Relaxed point defects in BaB2Se6 (Cmce)

Each is one defect in a periodic cell, named by the atoms that it adds and removes. Nearby atoms may have rearranged, and its site needn't be the most stable one. Unless it was free, the lattice is the bulk crystal's, which may come from another functional.

B in place of one Ba atom (B13Ba5Se36, charge +2, atomic moments summing to 0.6 μB), relaxed in r2SCAN:
54
Lattice="0 0 -10.5152 -11.3975 0 0 -5.6987 11.5733 0" pbc="T T T"
B -6.966 0.001 -10.377
Ba -5.402 3.875 -10.379
B -12.727 3.93 -10.282
Ba -11.3 7.666 -10.326
B -4.366 0.113 -10.097
B -7.515 9.566 -9.878
Se -7.985 6.128 -9.826
Se -9.221 2.239 -9.734
Se -13.881 10.187 -9.566
Se -3.344 6.614 -9.541
Se -2.465 2.615 -9.262
Se -5.964 8.516 -9.216
Se -11.283 4.612 -8.958
Se -5.827 0.817 -8.843
Se -8.817 10.452 -8.755
Se -11.461 8.468 -6.84
Se -11.351 0.81 -6.745
Se -5.646 4.564 -6.706
Se -8.843 6.418 -6.373
Se -14.671 10.104 -6.34
Se -8.163 2.525 -6.25
Se -13.743 6.2 -6.249
Se -3.318 2.333 -6.146
Se -7.653 10.107 -6.072
B -10.077 7.742 -5.476
Ba -5.972 0.099 -5.43
Ba -11.316 3.908 -5.386
B -15.762 11.529 -5.384
B -7.002 3.901 -5.272
B -12.676 7.685 -5.347
B -1.172 0.234 -5.214
B -4.395 3.792 -5.234
Ba -5.406 7.495 -5.175
Se -9.22 9.328 -4.497
Se -8.045 5.411 -4.371
Se -13.771 9.115 -4.371
Se -9.05 1.401 -4.327
Se -3.222 5.178 -4.28
Se -2.329 1.471 -4.179
Se -11.296 7.004 -3.972
Se -5.643 10.75 -3.944
Se -5.75 3.1 -3.829
Se -5.48 6.813 -1.651
Se -11.612 3.02 -1.254
Se -7.985 9.053 -1.165
Se -9.173 5.168 -1.132
Se -14.836 9.415 -1.074
Se -7.864 1.511 -0.953
Se -11.173 10.761 -1.042
Se -13.684 5.404 -0.825
Se -3.27 1.413 -0.615
B -6.934 7.473 -0.386
B -4.378 7.858 -0.29
B -10.186 3.836 -0.037

B in place of one Se atom (B13Ba6Se35, charge +1), loosely relaxed in r2SCAN:
54
Lattice="0 0 -10.5152 -11.3975 0 0 -5.6987 11.5733 0" pbc="T T T"
Ba -5.765 3.803 -10.481
Ba -17.07 11.544 -10.491
B -7.005 7.659 -10.391
B -4.438 7.607 -10.327
Se -8.956 2.331 -9.735
Se -2.369 2.39 -9.623
Se -3.315 6.149 -9.455
Se -8.148 6.225 -9.517
Se -13.67 10.116 -9.494
Se -9.055 10.136 -9.489
Se -11.382 4.548 -9.161
Se -5.756 0.735 -9.145
Se -5.737 8.385 -8.907
Se -11.506 1.017 -6.901
Se -5.833 4.438 -6.831
Se -8.71 2.804 -6.551
Se -11.427 8.587 -6.405
Se -3.272 2.473 -6.264
Se -9.041 6.387 -6.228
Se -13.866 6.409 -6.121
Se -7.873 10.171 -6.146
B -9.835 1.393 -5.9
B -7.204 3.763 -5.416
Ba -11.624 4.145 -5.403
Ba -5.738 7.592 -5.381
Se -13.854 10.776 -5.375
B -1.107 0.142 -5.28
B -4.548 3.782 -5.348
B -10.028 7.767 -5.116
B -12.694 7.719 -5.018
Ba -10.747 11.502 -4.903
B -9.698 0.164 -4.825
Se -8.069 5.271 -4.36
Se -2.21 1.589 -4.303
Se -3.556 5.257 -4.296
Se -8.696 9.062 -4.165
Se -5.927 2.942 -4.028
Se -13.858 8.96 -3.9
Se -5.497 10.946 -3.866
Se -11.288 6.925 -3.695
Se -11.401 3.079 -1.521
Se -11.345 10.718 -1.479
Se -5.706 6.905 -1.306
Se -8.105 1.27 -1.176
Se -3.37 1.374 -1.009
Se -13.829 5.269 -0.966
Se -8.996 5.264 -1.008
Se -8.015 9.127 -0.857
Se -14.819 9.05 -0.782
B -12.697 3.821 -0.076
B -10.085 3.799 -0.097
Ba -11.39 7.65 -0.087
B -12.696 11.507 -0.093
B -10.118 11.529 -0.009

B in place of one Se atom (B13Ba6Se35, charge -1), loosely relaxed in r2SCAN:
54
Lattice="0 0 -10.5152 -11.3975 0 0 -5.6987 11.5733 0" pbc="T T T"
B -12.716 3.788 -10.491
B -10.119 3.776 -10.477
B -12.709 11.487 -10.462
B -10.122 11.483 -10.449
Se -7.928 6.133 -9.552
Se -9.142 2.288 -9.479
Se -2.283 2.3 -9.492
Se -3.499 6.115 -9.532
Se -13.605 9.943 -9.486
Se -9.194 9.951 -9.474
Se -5.723 0.773 -9.09
Se -11.422 4.658 -9.114
Se -5.729 8.471 -9.137
Se -5.716 4.5 -6.717
Se -7.448 10.843 -6.656
Se -11.386 8.488 -6.6
Se -15.307 10.868 -6.636
B -5.684 11.546 -6.537
Se -3.169 2.527 -6.198
Se -13.871 6.445 -6.192
Se -8.917 6.399 -6.182
Se -8.176 2.488 -6.149
Ba -11.408 4.187 -5.581
B -4.384 3.87 -5.262
Ba -5.709 7.889 -5.271
B -6.999 3.855 -5.224
B -12.766 7.843 -5.141
B -10.019 7.81 -5.138
B -10.477 0.249 -5.028
B -0.931 0.238 -5.042
Ba -11.341 11.282 -4.898
Se -1.989 1.77 -4.272
Se -7.948 5.377 -4.263
Se -3.472 5.402 -4.294
Se -9.45 1.79 -4.248
Se -13.872 9.237 -4.248
Se -8.879 9.167 -4.239
Se -5.665 3.024 -3.839
Se -11.409 6.891 -3.843
Se -5.711 10.785 -3.525
Se -5.709 6.99 -1.509
Se -11.411 3.096 -1.427
Se -11.408 10.816 -1.437
Se -8.227 1.248 -0.901
Se -3.237 1.253 -0.899
Se -13.903 5.134 -0.94
Se -8.953 5.125 -0.938
Se -14.612 8.998 -0.93
Se -8.259 9.001 -0.946
Ba -11.416 7.618 -0.42
Ba -5.719 3.759 -0.28
Ba -5.734 11.497 -0.154
B -4.424 7.645 -0.012
B -7.019 7.656 -0.037

Se in place of one Ba atom (B12Ba5Se37, charge +2), relaxed in r2SCAN:
54
Lattice="0 0 -10.5152 -11.3975 0 0 -5.6987 11.5733 0" pbc="T T T"
B -6.99 7.516 -10.453
B -12.652 11.465 -10.453
B -10.082 11.421 -10.427
Ba -5.482 3.836 -10.348
Se -3.163 6.303 -9.687
Se -9.294 2.085 -9.646
Se -2.334 2.301 -9.564
Se -8.094 6.052 -9.566
Se -9.006 9.993 -9.462
Se -13.758 10.063 -9.527
Se -11.414 4.478 -9.189
Se -5.675 0.59 -8.99
Se -5.693 8.222 -9.021
Se -5.722 4.666 -6.782
Se -11.395 8.649 -6.653
Se -11.422 0.885 -6.502
Se -3.327 2.47 -6.253
Se -13.752 6.419 -6.295
Se -9.024 6.428 -6.287
Se -8.053 2.424 -6.249
Se -14.966 10.153 -6.021
Se -7.829 10.178 -5.988
Ba -11.399 4.027 -5.47
B -7.011 3.918 -5.336
B -4.419 3.935 -5.348
B -12.688 7.813 -5.263
B -10.103 7.819 -5.253
Ba -5.749 7.573 -5.208
B -10.09 0.184 -5.097
B -1.348 0.228 -5.079
Ba -5.669 0.113 -5.05
Se -8.144 5.318 -4.372
Se -3.32 5.353 -4.388
Se -8.907 1.552 -4.208
Se -2.544 1.582 -4.195
Se -13.746 9.206 -4.212
Se -9.047 9.19 -4.183
Se -5.704 3.24 -3.868
Se -11.395 7.015 -3.84
Se -5.724 11.041 -3.594
Se -11.445 3.012 -1.619
Se -11.169 0.592 -1.438
Se -5.698 6.876 -1.439
Se -11.371 10.682 -1.364
Se -13.767 5.151 -1.106
Se -8.964 5.028 -1.026
Se -3.418 1.311 -0.901
Se -7.883 1.425 -0.887
Se -14.981 9.33 -0.873
Se -8.017 9.03 -0.836
B -12.763 3.721 -0.033
B -10.103 3.672 -0.045
Ba -11.253 7.584 -0.032
B -4.421 7.682 -0.037

Se in place of one Ba atom (B12Ba5Se37, charge +4), loosely relaxed in r2SCAN:
54
Lattice="0 0 -10.5152 -11.3975 0 0 -5.6987 11.5733 0" pbc="T T T"
B -12.706 3.855 -10.471
B -6.87 7.721 -10.505
B -10.084 11.532 -10.488
Ba -5.562 4.089 -10.325
Ba -11.443 7.713 -10.329
Se -9.199 2.313 -9.688
Se -14.577 6.489 -9.657
Se -8.161 6.436 -9.639
Se -13.834 10.309 -9.612
Se -2.41 2.455 -9.492
Se -8.964 10.156 -9.511
Se -5.666 0.749 -9.089
Se -11.407 4.596 -9.041
Se -5.669 8.444 -9.046
Se -5.68 4.4 -6.736
Se -11.403 8.444 -6.705
Se -11.414 0.712 -6.555
Se -9.068 6.123 -6.302
Se -13.876 6.389 -6.204
Se -8.028 10.053 -6.185
Se -7.945 2.178 -6.112
Se -3.225 2.347 -6.137
Se -14.958 10.05 -5.913
Ba -11.569 3.928 -5.378
Ba -5.918 7.42 -5.442
B -6.971 3.746 -5.25
B -10.111 7.588 -5.32
B -4.37 3.777 -5.239
B -12.693 7.729 -5.233
B -7.02 11.481 -5.176
B -10.107 0.106 -5.135
Ba -11.123 11.463 -5.118
Se -8.122 5.147 -4.347
Se -3.426 5.315 -4.302
Se -8.993 8.96 -4.304
Se -2.361 1.342 -4.159
Se -9.136 1.546 -4.163
Se -13.604 9.217 -4.16
Se -5.662 3.051 -3.796
Se -11.398 6.901 -3.849
Se -5.707 10.576 -3.767
Se -5.662 7.015 -1.474
Se -11.357 10.832 -1.43
Se -6.485 11.197 -1.441
Se -11.419 3.015 -1.335
Se -13.689 5.305 -1.017
Se -9.101 5.324 -1.031
Se -3.258 1.408 -0.869
Se -7.844 1.683 -0.938
Se -7.977 9.288 -0.926
Se -15.062 9.533 -0.916
B -4.404 7.832 -0.053
B -6.957 0.073 -0.046
B -10.126 3.927 -0.001

Se in place of one Ba atom (B12Ba5Se37, charge -2), loosely relaxed in r2SCAN:
54
Lattice="0 0 -10.5152 -11.3975 0 0 -5.6987 11.5733 0" pbc="T T T"
B -4.428 0.007 -10.5
Ba -5.706 3.913 -10.312
B -10.052 3.749 -10.213
B -12.746 3.752 -10.223
Se -8.026 6.365 -9.654
Se -3.344 6.353 -9.665
Se -13.702 10.072 -9.691
Se -9.059 10.077 -9.665
Se -5.662 8.59 -9.397
Se -8.743 2.498 -9.347
Se -2.669 2.529 -9.338
Se -5.71 0.629 -8.966
Se -11.404 4.57 -8.862
Se -11.397 8.432 -6.766
Se -11.411 0.725 -6.733
Se -5.701 4.617 -6.635
Se -13.793 6.253 -6.256
Se -8.959 6.267 -6.26
Se -14.692 10.163 -6.312
Se -8.072 10.172 -6.281
Se -8.066 2.421 -6.148
Se -3.297 2.419 -6.141
Ba -11.389 3.78 -5.423
B -12.687 7.687 -5.329
B -10.096 7.689 -5.335
B -15.827 11.544 -5.302
Ba -11.397 11.56 -5.309
B -6.963 11.558 -5.261
B -6.992 3.855 -5.191
B -4.399 3.854 -5.198
Ba -5.692 7.751 -5.206
Se -13.763 9.135 -4.374
Se -9.053 9.138 -4.362
Se -8.103 5.294 -4.263
Se -3.311 5.301 -4.272
Se -9.082 1.385 -4.248
Se -2.338 1.395 -4.217
Se -11.386 6.904 -3.906
Se -5.68 10.769 -3.857
Se -5.692 3.103 -3.772
Se -5.686 6.933 -1.622
Se -11.382 10.897 -1.512
Se -14.545 9.097 -1.169
Se -8.215 9.113 -1.143
Se -11.406 2.702 -0.978
Se -7.887 1.605 -0.855
Se -13.612 5.16 -0.916
Se -9.177 5.169 -0.892
Se -3.541 1.607 -0.832
Se -11.426 0.542 -0.248
B -6.997 7.768 -0.229
B -4.361 7.759 -0.242
Ba -11.4 7.737 -0.112
B -6.964 0.013 -0.014

Se in place of one Ba atom (B12Ba5Se37, charge +3, atomic moments summing to 0.6 μB), loosely relaxed in r2SCAN:
54
Lattice="0 0 -10.5152 -11.3975 0 0 -5.6987 11.5733 0" pbc="T T T"
B -6.963 0.059 -10.467
Ba -5.653 4.063 -10.362
B -10.095 11.545 -10.442
Ba -11.472 7.683 -10.309
Se -8.185 6.465 -9.682
Se -9.095 2.403 -9.586
Se -3.204 6.422 -9.629
Se -2.399 2.497 -9.534
Se -8.935 10.178 -9.508
Se -13.807 10.256 -9.527
Se -11.418 4.589 -9.069
Se -5.652 0.756 -9.021
Se -5.704 8.452 -9.038
Se -5.684 4.43 -6.75
Se -11.403 8.454 -6.724
Se -11.403 0.735 -6.548
Se -9.046 6.163 -6.311
Se -7.973 2.213 -6.176
Se -3.232 2.361 -6.161
Se -13.821 6.326 -6.229
Se -7.994 10.053 -6.192
Se -15.015 10.005 -5.933
Ba -5.922 7.415 -5.407
B -6.975 3.737 -5.278
B -4.38 3.785 -5.25
Ba -11.482 3.881 -5.271
B -10.103 7.617 -5.33
B -12.684 7.699 -5.261
B -7.02 11.503 -5.183
B -10.089 0.102 -5.14
Ba -11.178 11.501 -5.131
Se -8.135 5.139 -4.364
Se -3.395 5.29 -4.312
Se -9.004 8.996 -4.313
Se -2.392 1.342 -4.176
Se -9.005 1.454 -4.167
Se -13.626 9.172 -4.202
Se -11.381 6.918 -3.854
Se -5.672 3.056 -3.806
Se -5.725 10.608 -3.751
Se -5.65 7.032 -1.468
Se -6.46 11.294 -1.485
Se -11.42 3.018 -1.405
Se -11.38 10.826 -1.367
Se -9.118 5.294 -1.057
Se -13.716 5.325 -1.04
Se -7.987 9.335 -0.952
Se -3.305 1.424 -0.874
Se -7.894 1.607 -0.893
Se -15.01 9.475 -0.853
B -12.696 3.88 -0.023
B -10.135 3.878 -0.011
B -6.887 7.764 -0.018
B -4.406 7.802 -0.001

Se in place of one Ba atom (B12Ba5Se37, charge +1, atomic moments summing to 0.6 μB), loosely relaxed in r2SCAN:
54
Lattice="0 0 -10.5152 -11.3975 0 0 -5.6987 11.5733 0" pbc="T T T"
B -6.998 7.529 -10.478
Ba -11.236 7.63 -10.507
B -12.618 11.513 -10.453
B -10.083 11.415 -10.41
Ba -5.451 3.805 -10.294
Se -9.298 2.076 -9.726
Se -3.133 6.331 -9.663
Se -2.35 2.301 -9.579
Se -8.076 6.043 -9.575
Se -8.995 9.983 -9.476
Se -13.762 10.129 -9.532
Se -11.413 4.466 -9.195
Se -5.719 8.245 -9.03
Se -5.652 0.565 -8.931
Se -5.715 4.678 -6.771
Se -11.418 8.627 -6.664
Se -11.422 0.897 -6.482
Se -8.082 2.434 -6.257
Se -3.313 2.46 -6.257
Se -13.745 6.392 -6.285
Se -9.034 6.411 -6.292
Se -14.973 10.152 -6.028
Se -7.823 10.175 -6.015
Ba -11.389 4.033 -5.443
B -7.012 3.908 -5.341
B -4.415 3.917 -5.348
B -12.699 7.803 -5.257
B -10.111 7.813 -5.268
Ba -5.731 7.588 -5.174
Ba -5.7 0.085 -5.082
B -10.1 0.174 -5.078
B -1.347 0.209 -5.07
Se -8.142 5.314 -4.377
Se -3.316 5.329 -4.38
Se -8.888 1.532 -4.206
Se -2.573 1.546 -4.192
Se -13.786 9.173 -4.207
Se -9.042 9.179 -4.213
Se -5.704 3.219 -3.879
Se -11.394 7.012 -3.839
Se -5.727 11.052 -3.57
Se -11.474 3.035 -1.643
Se -11.116 0.64 -1.376
Se -5.672 6.853 -1.422
Se -11.362 10.696 -1.374
Se -13.772 5.169 -1.092
Se -8.988 5.06 -1.038
Se -3.473 1.325 -0.91
Se -7.775 1.489 -0.913
Se -8.09 8.974 -0.884
Se -14.966 9.325 -0.866
B -10.12 3.684 -0.085
B -12.774 3.722 -0.038
B -4.417 7.687 -0.011

Se in place of one Ba atom (B12Ba5Se37, charge -1, atomic moments summing to 0.6 μB), loosely relaxed in r2SCAN:
54
Lattice="0 0 -10.5152 -11.3975 0 0 -5.6987 11.5733 0" pbc="T T T"
B -10.123 11.561 -10.49
Ba -5.695 3.908 -10.379
B -12.763 3.762 -10.271
B -10.038 3.759 -10.282
Se -13.723 10.108 -9.654
Se -8.066 6.316 -9.639
Se -3.313 6.314 -9.647
Se -9.039 10.087 -9.629
Se -8.792 2.459 -9.409
Se -2.611 2.48 -9.382
Se -5.68 8.501 -9.28
Se -5.7 0.66 -8.979
Se -11.391 4.545 -8.926
Se -11.4 8.448 -6.774
Se -11.409 0.765 -6.68
Se -5.702 4.609 -6.646
Se -13.792 6.26 -6.263
Se -8.96 6.277 -6.272
Se -14.71 10.172 -6.269
Se -8.048 10.183 -6.251
Se -8.06 2.421 -6.158
Se -3.305 2.425 -6.15
Ba -11.38 3.827 -5.419
B -12.686 7.694 -5.333
B -10.097 7.698 -5.345
Ba -5.697 7.735 -5.28
B -15.821 11.565 -5.259
Ba -11.389 11.558 -5.305
B -1.273 0.007 -5.225
B -6.99 3.858 -5.198
B -4.404 3.858 -5.203
Se -9.06 9.139 -4.354
Se -8.106 5.299 -4.28
Se -3.315 5.306 -4.279
Se -13.757 9.126 -4.35
Se -9.056 1.405 -4.241
Se -2.368 1.411 -4.21
Se -11.381 6.918 -3.908
Se -5.693 3.102 -3.772
Se -5.685 10.785 -3.812
Se -5.691 6.927 -1.574
Se -11.382 10.868 -1.49
Se -11.413 2.762 -1.078
Se -14.617 9.115 -1.101
Se -8.165 9.117 -1.086
Se -7.886 1.578 -0.893
Se -3.502 1.553 -0.864
Se -13.651 5.175 -0.944
Se -9.143 5.176 -0.944
Se -11.42 0.541 -0.38
B -6.997 7.734 -0.169
B -4.377 7.736 -0.175
Ba -11.406 7.774 -0.053
B -6.957 0.009 -0.005

Se in place of one B atom (B11Ba6Se37, charge +1), relaxed in r2SCAN:
54
Lattice="0 0 -10.5152 -11.3975 0 0 -5.6987 11.5733 0" pbc="T T T"
B -4.554 0.034 -10.45
B -10.174 3.849 -10.486
B -12.738 3.829 -10.389
B -7.095 7.664 -10.411
Ba -11.442 7.679 -10.329
B -4.511 7.686 -10.321
Ba -5.978 11.523 -10.216
Ba -5.489 3.937 -9.95
Se -13.667 10.558 -9.791
Se -8.818 2.543 -9.689
Se -9.146 10.137 -9.564
Se -8.29 6.3 -9.523
Se -2.495 2.462 -9.411
Se -3.173 6.436 -9.415
Se -5.823 0.644 -9
Se -11.404 4.508 -8.952
Se -5.857 8.355 -8.887
Se -11.415 0.713 -6.797
Se -11.364 8.34 -6.801
Se -5.653 4.567 -6.648
Se -14.676 10.062 -6.401
Se -8.038 2.369 -6.301
Se -8.067 10.131 -6.27
Se -3.176 2.452 -6.169
Se -13.807 6.219 -6.184
Se -8.939 6.196 -6.235
Ba -11.262 11.532 -5.611
B -15.785 11.471 -5.429
Ba -11.366 3.822 -5.342
B -6.971 3.754 -5.263
B -10.067 7.631 -5.326
B -12.659 7.656 -5.324
Ba -5.719 7.651 -5.321
B -6.955 11.526 -5.294
B -4.352 3.812 -5.209
Se -9.082 1.338 -4.425
Se -9.041 9.095 -4.359
Se -13.682 9.168 -4.433
Se -2.26 1.389 -4.259
Se -8.047 5.183 -4.277
Se -3.366 5.287 -4.214
Se -5.669 2.956 -3.873
Se -11.372 6.911 -3.886
Se -5.622 10.712 -3.941
Se -11.067 10.794 -1.733
Se -13.295 11.435 -1.476
Se -7.737 2.33 -1.261
Se -11.491 2.992 -1.306
Se -5.754 6.813 -1.217
Se -9.275 5.386 -0.968
Se -3.472 1.513 -0.852
Se -8.063 9.147 -0.939
Se -15.165 9.185 -0.935
Se -13.738 5.333 -0.847

Se in place of one B atom (B11Ba6Se37, charge +3), loosely relaxed in r2SCAN:
54
Lattice="0 0 -10.5152 -11.3975 0 0 -5.6987 11.5733 0" pbc="T T T"
B -10.185 3.918 -10.462
B -12.692 3.99 -10.485
B -4.41 7.81 -10.457
Ba -0.146 0.082 -10.267
Ba -11.441 7.89 -10.131
Ba -5.265 4.202 -10.034
Se -8.656 2.743 -9.751
Se -8.123 6.414 -9.679
Se -2.392 2.55 -9.524
Se -14.488 6.576 -9.494
Se -8.857 10.26 -9.527
Se -13.975 10.257 -9.437
Se -5.553 0.917 -9.125
Se -11.378 4.681 -9.04
Se -5.759 8.461 -9.039
Se -11.469 0.636 -6.699
Se -5.729 4.531 -6.708
Se -11.479 8.344 -6.666
Se -8.044 2.144 -6.365
Se -3.442 2.222 -6.288
Se -9.18 6.087 -6.293
Se -14.894 9.849 -6.252
Se -13.722 6.051 -6.19
Se -8.043 9.911 -6.231
B -7.053 3.63 -5.392
B -4.45 3.702 -5.306
B -10.164 7.534 -5.261
B -15.871 11.384 -5.31
B -7.052 11.399 -5.272
B -12.743 7.53 -5.217
Ba -11.436 3.686 -5.076
Ba -5.766 7.541 -5.061
Ba -11.445 11.36 -5.143
Se -9.003 1.192 -4.395
Se -8.174 5.03 -4.42
Se -2.524 1.211 -4.344
Se -3.338 5.048 -4.283
Se -13.882 8.941 -4.296
Se -9.041 8.927 -4.308
Se -5.784 2.934 -3.91
Se -11.42 6.848 -3.762
Se -5.743 10.738 -3.805
Se -11.097 10.712 -1.505
Se -11.423 3.1 -1.353
Se -7.751 3.33 -1.439
Se -5.62 6.976 -1.4
Se -9.062 5.341 -1.064
Se -3.222 1.546 -1.004
Se -7.98 9.333 -1.023
Se -13.679 5.487 -0.94
Se -14.873 9.325 -0.944
Se -7.158 0.281 -0.276
B -6.968 7.826 -0.09
B -4.22 0.084 -0.03

Se in place of one B atom (B11Ba6Se37, charge -1), relaxed in r2SCAN:
54
Lattice="0 0 -10.5152 -11.3975 0 0 -5.6987 11.5733 0" pbc="T T T"
B -12.687 3.742 -10.453
B -4.59 0.023 -10.354
B -7.093 7.647 -10.359
B -4.494 7.552 -10.321
Ba -16.973 11.436 -10.275
Ba -11.689 7.821 -10.137
Ba -5.398 3.75 -9.922
Se -8.761 2.521 -9.837
Se -13.943 10.229 -9.58
Se -2.357 2.314 -9.507
Se -8.389 6.374 -9.471
Se -9.1 10.153 -9.52
Se -3.228 6.237 -9.371
Se -11.376 4.429 -8.995
Se -5.783 8.318 -8.879
Se -5.69 0.689 -8.82
Se -11.461 0.637 -6.865
Se -5.694 4.597 -6.683
Se -11.4 8.396 -6.686
Se -8.135 2.456 -6.301
Se -14.576 10.141 -6.292
Se -3.146 2.53 -6.225
Se -13.849 6.325 -6.15
Se -8.93 6.259 -6.197
Se -8.15 10.133 -6.244
Ba -5.604 0 -5.596
Ba -11.425 3.878 -5.512
Ba -5.726 7.7 -5.4
B -15.832 11.501 -5.434
B -6.993 3.791 -5.273
B -4.359 3.858 -5.265
B -7.002 11.538 -5.326
B -12.689 7.703 -5.211
B -10.084 7.656 -5.25
Se -9.325 1.504 -4.458
Se -2.245 1.458 -4.305
Se -8.015 5.236 -4.251
Se -9.064 9.126 -4.282
Se -13.75 9.165 -4.261
Se -3.436 5.336 -4.227
Se -5.642 2.964 -3.951
Se -5.675 10.735 -3.953
Se -11.386 6.877 -3.844
Se -7.43 0.191 -2.249
Se -11.149 10.639 -1.489
Se -7.565 2.358 -1.405
Se -11.427 3.021 -1.417
Se -5.809 6.691 -1.154
Se -3.491 1.415 -0.887
Se -9.368 5.533 -0.941
Se -7.942 9.188 -0.884
Se -13.755 5.236 -0.838
Se -14.922 8.996 -0.829
B -10.115 3.865 -0.06

Se in place of one B atom (B11Ba6Se37, charge -2, atomic moments summing to 0.6 μB), loosely relaxed in r2SCAN:
54
Lattice="0 0 -10.5152 -11.3975 0 0 -5.6987 11.5733 0" pbc="T T T"
B -12.751 3.855 -10.462
B -4.6 0.062 -10.382
B -10.166 3.993 -10.428
B -4.506 7.639 -10.391
B -7.064 7.765 -10.402
Ba -16.8 11.566 -10.304
Ba -5.59 3.745 -10.056
Ba -11.713 7.856 -10.145
Se -8.875 2.714 -9.571
Se -13.882 10.282 -9.635
Se -2.436 2.442 -9.522
Se -3.318 6.277 -9.452
Se -8.333 6.498 -9.474
Se -9.059 10.256 -9.528
Se -11.532 4.626 -8.964
Se -5.746 8.42 -8.913
Se -5.7 0.685 -8.82
Se -11.443 0.61 -6.818
Se -5.7 4.531 -6.68
Se -11.378 8.362 -6.683
Se -14.591 10.097 -6.28
Se -8.136 2.412 -6.211
Se -3.148 2.435 -6.241
Se -13.799 6.194 -6.248
Se -8.917 6.199 -6.189
Se -8.116 10.063 -6.232
Ba -11.269 11.564 -5.572
Ba -11.426 3.804 -5.51
Ba -5.668 7.644 -5.383
B -15.819 11.46 -5.377
B -4.354 3.779 -5.28
B -12.698 7.599 -5.277
B -6.985 11.472 -5.301
B -6.97 3.757 -5.217
B -10.077 7.599 -5.248
Se -9.297 1.428 -4.36
Se -2.256 1.39 -4.3
Se -3.38 5.259 -4.296
Se -13.825 8.974 -4.301
Se -9.044 9.055 -4.275
Se -8.002 5.211 -4.219
Se -5.605 2.956 -3.897
Se -11.398 6.805 -3.871
Se -5.668 10.679 -3.911
Se -7.214 0.039 -2.516
Se -11.028 10.553 -1.509
Se -11.411 3.116 -1.339
Se -7.77 2.098 -1.22
Se -5.827 6.803 -1.243
Se -3.54 1.495 -0.895
Se -13.807 5.314 -0.905
Se -9.402 5.612 -0.885
Se -14.902 9.067 -0.878
Se -7.878 9.325 -0.896
